Relaxed structures: Pm-3m LaB6(111) on Fm-3m SrCl2(111)

3 cells of LaB6(111) on 4 of SrCl2(111), with [11-2] along [10-1]; the film is strained by −3.1% and −3.1% in the plane and +2.1% along its normal. The learned potential PET-MAD placed the film on the substrate, for up to three pairs of terminations. DFT then relaxed up to 6 Å on each side of the interface, with the rest of the substrate held and the rest of the film rigid, and the same atoms of each slab alone.

The interface (90 B, 40 Cl, 15 La and 20 Sr atoms), relaxed in r2SCAN+rVV10:
165
Lattice="9.846 0 0 -4.923 8.5269 0 0 0 44.8" pbc="T T F"
Cl 2.463 1.424 6.683
Cl 7.386 1.424 6.683
Cl 0.002 5.687 6.683
Cl 4.925 5.687 6.683
Sr -0.002 2.84 7.785
Sr 4.921 2.84 7.785
Sr -2.464 7.103 7.785
Sr 2.459 7.103 7.785
Cl 0 0.001 8.784
Cl 4.923 0.001 8.784
Cl -2.461 4.264 8.784
Cl 2.462 4.264 8.784
Cl -0.001 2.842 10.782
Cl 4.921 2.842 10.782
Cl -2.463 7.105 10.782
Cl 2.46 7.105 10.782
Sr 0 0 11.782
Sr 4.923 0 11.782
Sr -2.462 4.263 11.782
Sr 2.462 4.263 11.782
Cl 2.462 1.421 12.787
Cl 7.385 1.421 12.787
Cl 0 5.685 12.787
Cl 4.923 5.685 12.787
Cl 0 0 14.797
Cl 4.923 0 14.797
Cl -2.462 4.263 14.797
Cl 2.462 4.263 14.797
Sr 2.462 1.421 15.802
Sr 7.385 1.421 15.802
Sr 0 5.685 15.802
Sr 4.923 5.685 15.802
Cl 0 2.842 16.806
Cl 4.923 2.842 16.806
Cl -2.462 7.106 16.806
Cl 2.462 7.106 16.806
Cl 2.462 1.421 18.816
Cl 7.385 1.421 18.816
Cl 0 5.685 18.816
Cl 4.923 5.685 18.816
Sr 0 2.842 19.821
Sr 4.923 2.842 19.821
Sr -2.462 7.106 19.821
Sr 2.462 7.106 19.821
Cl 0 0 20.676
Cl 2.429 4.261 20.848
Cl 0.016 8.5 20.849
Cl -2.448 4.291 20.851
Cl 4.919 2.841 22.812
Cl -0.07 2.607 22.88
Cl 2.698 7.16 22.878
Cl -2.634 7.28 22.88
Sr 4.815 0.012 23.75
Sr 7.424 4.164 23.753
Sr 2.52 4.344 23.75
Cl -0.002 5.685 24.157
Sr 4.918 8.523 24.272
Cl 7.161 1.237 25.064
Cl 2.408 1.698 25.067
Cl 5.184 5.58 25.065
B 9.38 0.785 27.538
B -0.48 4.861 27.497
B 0.914 5.663 27.496
B -0.477 6.47 27.495
B 4.439 7.713 27.542
B -4.014 8.496 27.54
B 4.46 2.021 27.576
B 5.83 2.836 27.569
B 4.441 3.614 27.572
La 6.571 0.027 27.942
La 1.659 2.778 27.941
La 6.494 5.655 27.94
B 3.765 0.83 28.41
B 8.689 1.968 28.404
B 7.207 2.827 28.407
B -1.151 3.689 28.394
B 3.757 4.81 28.408
B 2.265 5.668 28.393
B 3.757 6.523 28.406
B -1.156 7.637 28.393
B -2.643 8.502 28.404
B 2.768 0.836 29.869
B 7.697 1.96 29.866
B -0.645 2.823 29.855
B 7.696 3.696 29.855
B 2.756 4.798 29.854
B 4.259 5.665 29.868
B 2.759 6.537 29.855
B -2.158 7.629 29.853
B -0.65 8.495 29.856
La 4.912 2.825 30.4
La -0.012 5.666 30.367
La 4.91 8.51 30.392
B 7.051 0.852 30.909
B 2.132 1.948 30.908
B 0.625 2.819 30.905
B 2.127 3.691 30.907
B 7.053 4.795 30.905
B 5.541 5.661 30.908
B -2.799 6.532 30.906
B 2.129 7.64 30.905
B 0.622 8.504 30.906
B 6.042 0.845 32.343
B 1.129 1.951 32.342
B 2.63 2.826 32.342
B 1.12 3.687 32.342
B 6.053 4.792 32.341
B -2.293 5.667 32.342
B 6.045 6.53 32.343
B 1.129 7.635 32.341
B 2.629 8.509 32.343
La 8.191 2.82 32.877
La 3.268 5.663 32.877
La -1.655 8.505 32.877
B 0.486 0.823 33.368
B 5.39 1.963 33.369
B 3.925 2.832 33.369
B 5.409 3.666 33.368
B 0.467 4.805 33.369
B -0.997 5.674 33.369
B 0.486 6.508 33.368
B 5.39 7.647 33.369
B 3.926 8.516 33.369
B 9.334 0.841 34.822
B 4.407 1.958 34.821
B 5.902 2.817 34.823
B 4.411 3.683 34.822
B -0.516 4.8 34.821
B 0.979 5.659 34.823
B -0.512 6.525 34.822
B 4.407 7.643 34.821
B -3.944 8.502 34.823
La 1.629 2.816 35.323
La 6.552 5.658 35.323
La 1.629 8.501 35.323
B 3.757 0.833 35.834
B 8.685 1.964 35.835
B 7.2 2.816 35.836
B -1.166 3.675 35.834
B 3.762 4.806 35.835
B 2.277 5.658 35.836
B 3.757 6.517 35.834
B -1.161 7.649 35.835
B -2.646 8.5 35.836
B 2.779 0.817 37.315
B 7.704 1.971 37.312
B -0.68 2.819 37.311
B 7.702 3.66 37.315
B 2.781 4.813 37.312
B 4.243 5.662 37.311
B 2.779 6.502 37.315
B -2.142 7.655 37.312
B -0.68 8.504 37.311
La 4.904 2.814 37.69
La -0.019 5.656 37.69
La 4.904 8.498 37.69
B 7.013 0.771 38.13
B 2.086 2.02 38.127
B 0.706 2.819 38.125
B 2.09 3.613 38.13
B 7.009 4.862 38.127
B 5.629 5.661 38.125
B -2.833 6.455 38.13
B 2.086 7.705 38.127
B 0.706 8.504 38.125

The strained slab of Pm-3m LaB6(111) alone (90 B and 15 La atoms), relaxed in r2SCAN+rVV10:
105
Lattice="9.846 0 0 -4.923 8.5269 0 0 0 24" pbc="T T F"
B 9.368 0.778 6.663
B 4.446 2.019 6.666
B 5.832 2.82 6.663
B 4.445 3.62 6.663
B -0.477 4.861 6.666
B 0.909 5.663 6.663
B -0.478 6.463 6.663
B 4.446 7.703 6.666
B -4.014 8.505 6.663
La 1.624 2.817 7.151
La 6.547 5.659 7.151
La 1.624 8.502 7.151
B 3.763 0.837 7.54
B 8.685 1.958 7.538
B 7.196 2.82 7.538
B -1.159 3.679 7.54
B 3.762 4.801 7.538
B 2.273 5.662 7.538
B 3.764 6.521 7.54
B -1.161 7.643 7.538
B -2.65 8.504 7.538
B 2.764 0.844 8.997
B 7.686 1.95 8.995
B -0.655 2.816 8.997
B 7.688 3.686 8.997
B 2.763 4.792 8.995
B 4.268 5.658 8.997
B 2.764 6.529 8.997
B -2.16 7.635 8.995
B -0.655 8.5 8.997
La 4.909 2.822 9.526
La -0.014 5.664 9.526
La 4.909 8.506 9.526
B 7.049 0.848 10.047
B 2.13 1.946 10.046
B 0.617 2.815 10.046
B 2.126 3.69 10.047
B 7.053 4.788 10.046
B 5.54 5.658 10.046
B -2.797 6.532 10.047
B 2.13 7.631 10.046
B 0.617 8.5 10.046
B 6.041 0.842 11.479
B 1.127 1.946 11.478
B 2.628 2.822 11.479
B 1.118 3.684 11.479
B 6.05 4.789 11.478
B -2.295 5.664 11.479
B 6.041 6.527 11.479
B 1.127 7.631 11.478
B 2.629 8.506 11.479
La 8.188 2.817 12.014
La 3.265 5.66 12.014
La -1.658 8.502 12.014
B 0.483 0.82 12.505
B 5.387 1.96 12.506
B 3.923 2.829 12.506
B 5.406 3.662 12.505
B 0.464 4.802 12.506
B -1 5.671 12.506
B 0.483 6.505 12.505
B 5.387 7.644 12.506
B 3.923 8.513 12.506
B 9.332 0.837 13.959
B 4.404 1.955 13.958
B 5.9 2.814 13.96
B 4.409 3.68 13.959
B -0.519 4.797 13.958
B 0.977 5.656 13.96
B -0.514 6.522 13.959
B 4.404 7.639 13.958
B -3.946 8.498 13.96
La 1.626 2.813 14.46
La 6.549 5.655 14.46
La 1.626 8.498 14.46
B 3.755 0.83 14.971
B 8.682 1.961 14.972
B 7.198 2.813 14.973
B -1.168 3.672 14.971
B 3.759 4.803 14.972
B 2.275 5.655 14.973
B 3.755 6.514 14.971
B -1.164 7.645 14.972
B -2.648 8.497 14.973
B 7.701 1.968 16.449
B -0.682 2.816 16.448
B 2.778 4.81 16.449
B 4.241 5.658 16.448
B -2.145 7.652 16.449
B -0.682 8.501 16.448
B 2.777 0.814 16.452
B 7.7 3.656 16.452
B 2.777 6.499 16.452
La 4.902 2.811 16.827
La -0.021 5.653 16.827
La 4.902 8.495 16.827
B 7.011 0.767 17.268
B 2.083 2.017 17.265
B 0.703 2.816 17.262
B 2.087 3.61 17.268
B 7.006 4.859 17.265
B 5.626 5.658 17.262
B -2.835 6.452 17.268
B 2.083 7.701 17.265
B 0.703 8.5 17.262
